Relaxed surfaces of Zr3PbN (Cmcm)

Miller indices refer to the conventional cell with roughly a = 3.5 Å, b = 12.3 Å, c = 9.1 Å. A slab's termination, or an adsorbate's site, needn't be the most stable one. Unless it was free, the lattice is the bulk crystal's, which may come from another functional.

A (130) slab (8 N, 8 Pb and 24 Zr atoms), relaxed in RPBE:
40
Lattice="8.1467 0 0 0 9.034 0 0 0 24.1922" pbc="T T F"
Pb 2.545 6.775 7.227
Zr 8.086 5.016 7.907
Zr 5.465 6.775 7.932
Zr 8.086 8.535 7.907
Pb 1.36 2.258 7.99
N 6.004 4.531 8.148
N 6.004 9.02 8.148
Zr 6.395 2.258 8.532
Zr 3.838 0.445 8.596
Zr 3.838 4.072 8.596
Pb 0.444 6.775 10.198
Zr 3.473 6.775 10.437
Zr 6.038 4.929 10.453
Zr 6.038 8.622 10.453
N 3.83 0.013 10.828
N 3.83 4.504 10.828
Zr 1.633 0.458 11.097
Zr 4.252 2.258 11.125
Zr 1.633 4.059 11.097
Pb 7.335 2.258 11.321
Pb 6.257 6.775 12.872
Zr 3.813 4.975 13.095
Zr 1.194 6.775 13.067
Zr 3.813 8.576 13.095
N 1.616 4.53 13.364
N 1.616 9.021 13.364
Zr 7.554 0.412 13.739
Zr 7.554 4.105 13.739
Zr 1.972 2.258 13.755
Pb 5.002 2.258 13.994
Zr 1.608 4.962 15.596
Zr 1.608 8.589 15.596
Zr 7.197 6.775 15.66
N 7.588 0.014 16.045
N 7.588 4.503 16.045
Pb 4.086 6.775 16.202
Zr 5.507 0.499 16.285
Zr 8.127 2.258 16.26
Zr 5.507 4.018 16.285
Pb 2.901 2.258 16.966

A (130) slab with H added as an adsorbate (1 H, 8 N, 8 Pb and 24 Zr atoms), relaxed in RPBE with the first 20 atoms held:
41
Lattice="8.1467 0 0 0 9.034 0 0 0 24.1922" pbc="T T F"
Pb 2.545 6.775 5.977
Pb 1.36 2.258 6.74
Zr 8.086 5.016 6.657
Zr 5.465 6.775 6.682
Zr 8.086 8.535 6.657
N 6.004 4.531 6.898
N 6.004 9.02 6.898
Zr 3.838 0.445 7.346
Zr 6.395 2.258 7.282
Zr 3.838 4.072 7.346
Pb 0.444 6.775 8.948
Zr 6.038 4.929 9.203
Zr 3.473 6.775 9.187
Zr 6.038 8.622 9.203
N 3.83 0.013 9.578
N 3.83 4.504 9.578
Zr 1.633 0.458 9.847
Zr 1.633 4.059 9.847
Zr 4.252 2.258 9.875
Pb 7.335 2.258 10.071
Pb 6.257 6.776 11.624
Zr 1.195 6.776 11.818
Zr 3.814 4.971 11.85
Zr 3.814 8.58 11.85
N 1.611 4.531 12.116
N 1.611 9.02 12.116
Zr 7.548 0.418 12.498
Zr 1.962 2.258 12.484
Zr 7.548 4.099 12.498
Pb 4.995 2.259 12.737
Zr 1.612 4.961 14.35
Zr 7.194 6.775 14.419
Zr 1.612 8.591 14.35
N 7.593 0.012 14.796
N 7.594 4.504 14.796
Pb 4.096 6.774 14.92
Zr 5.493 0.5 15.041
Zr 8.137 2.259 15.037
Zr 5.495 4.015 15.042
Pb 2.887 2.259 15.672
H 6.263 2.256 15.955

A (130) slab with H added as an adsorbate (1 H, 8 N, 8 Pb and 24 Zr atoms), relaxed in RPBE with the first 20 atoms held:
41
Lattice="8.1467 0 0 0 9.034 0 0 0 24.1922" pbc="T T F"
Pb 2.545 6.775 5.977
Pb 1.36 2.258 6.74
Zr 8.086 5.016 6.657
Zr 5.465 6.775 6.682
Zr 8.086 8.535 6.657
N 6.004 4.531 6.898
N 6.004 9.02 6.898
Zr 3.838 0.445 7.346
Zr 6.395 2.258 7.282
Zr 3.838 4.072 7.346
Pb 0.444 6.775 8.948
Zr 6.038 4.929 9.203
Zr 3.473 6.775 9.187
Zr 6.038 8.622 9.203
N 3.83 0.013 9.578
N 3.83 4.504 9.578
Zr 1.633 0.458 9.847
Zr 1.633 4.059 9.847
Zr 4.252 2.258 9.875
Pb 7.335 2.258 10.071
Pb 6.266 6.775 11.648
Zr 3.815 4.976 11.839
Zr 1.2 6.775 11.815
Zr 3.815 8.575 11.839
N 1.626 4.535 12.132
N 1.626 9.016 12.132
Zr 7.566 0.415 12.491
Zr 1.981 2.258 12.494
Zr 7.566 4.102 12.491
Pb 5.015 2.258 12.73
Zr 1.595 4.997 14.371
Zr 1.595 8.554 14.371
Zr 7.217 6.775 14.467
N 7.559 0.05 14.785
N 7.559 4.467 14.785
Pb 4.118 6.775 14.894
Zr 5.488 0.499 15.023
Zr 8.124 2.258 15.009
Zr 5.488 4.018 15.023
H 0.928 6.775 15.329
Pb 2.897 2.258 15.688

A (130) slab with S added as an adsorbate (8 N, 8 Pb, 1 S and 24 Zr atoms), relaxed in RPBE with the first 20 atoms held:
41
Lattice="8.1467 0 0 0 9.034 0 0 0 24.1922" pbc="T T F"
Pb 2.545 6.775 5.977
Pb 1.36 2.258 6.74
Zr 8.086 5.016 6.657
Zr 5.465 6.775 6.682
Zr 8.086 8.535 6.657
N 6.004 4.531 6.898
N 6.004 9.02 6.898
Zr 3.838 0.445 7.346
Zr 6.395 2.258 7.282
Zr 3.838 4.072 7.346
Pb 0.444 6.775 8.948
Zr 6.038 4.929 9.203
Zr 3.473 6.775 9.187
Zr 6.038 8.622 9.203
N 3.83 0.013 9.578
N 3.83 4.504 9.578
Zr 1.633 0.458 9.847
Zr 1.633 4.059 9.847
Zr 4.252 2.258 9.875
Pb 7.335 2.258 10.071
Pb 6.25 6.775 11.62
Zr 3.809 4.967 11.833
Zr 1.203 6.775 11.804
Zr 3.809 8.584 11.833
N 1.599 4.527 12.104
N 1.599 9.024 12.104
Zr 1.94 2.258 12.434
Zr 7.55 0.417 12.497
Zr 7.55 4.1 12.497
Pb 4.995 2.258 12.841
Zr 1.641 4.97 14.327
Zr 1.641 8.581 14.327
Zr 7.201 6.775 14.388
N 7.635 4.527 14.749
N 7.635 9.024 14.749
Pb 4.119 6.775 14.968
Zr 8.143 2.258 15.085
Zr 5.577 0.479 15.216
Zr 5.577 4.038 15.216
Pb 2.906 2.258 15.556
S 6.341 2.258 16.911
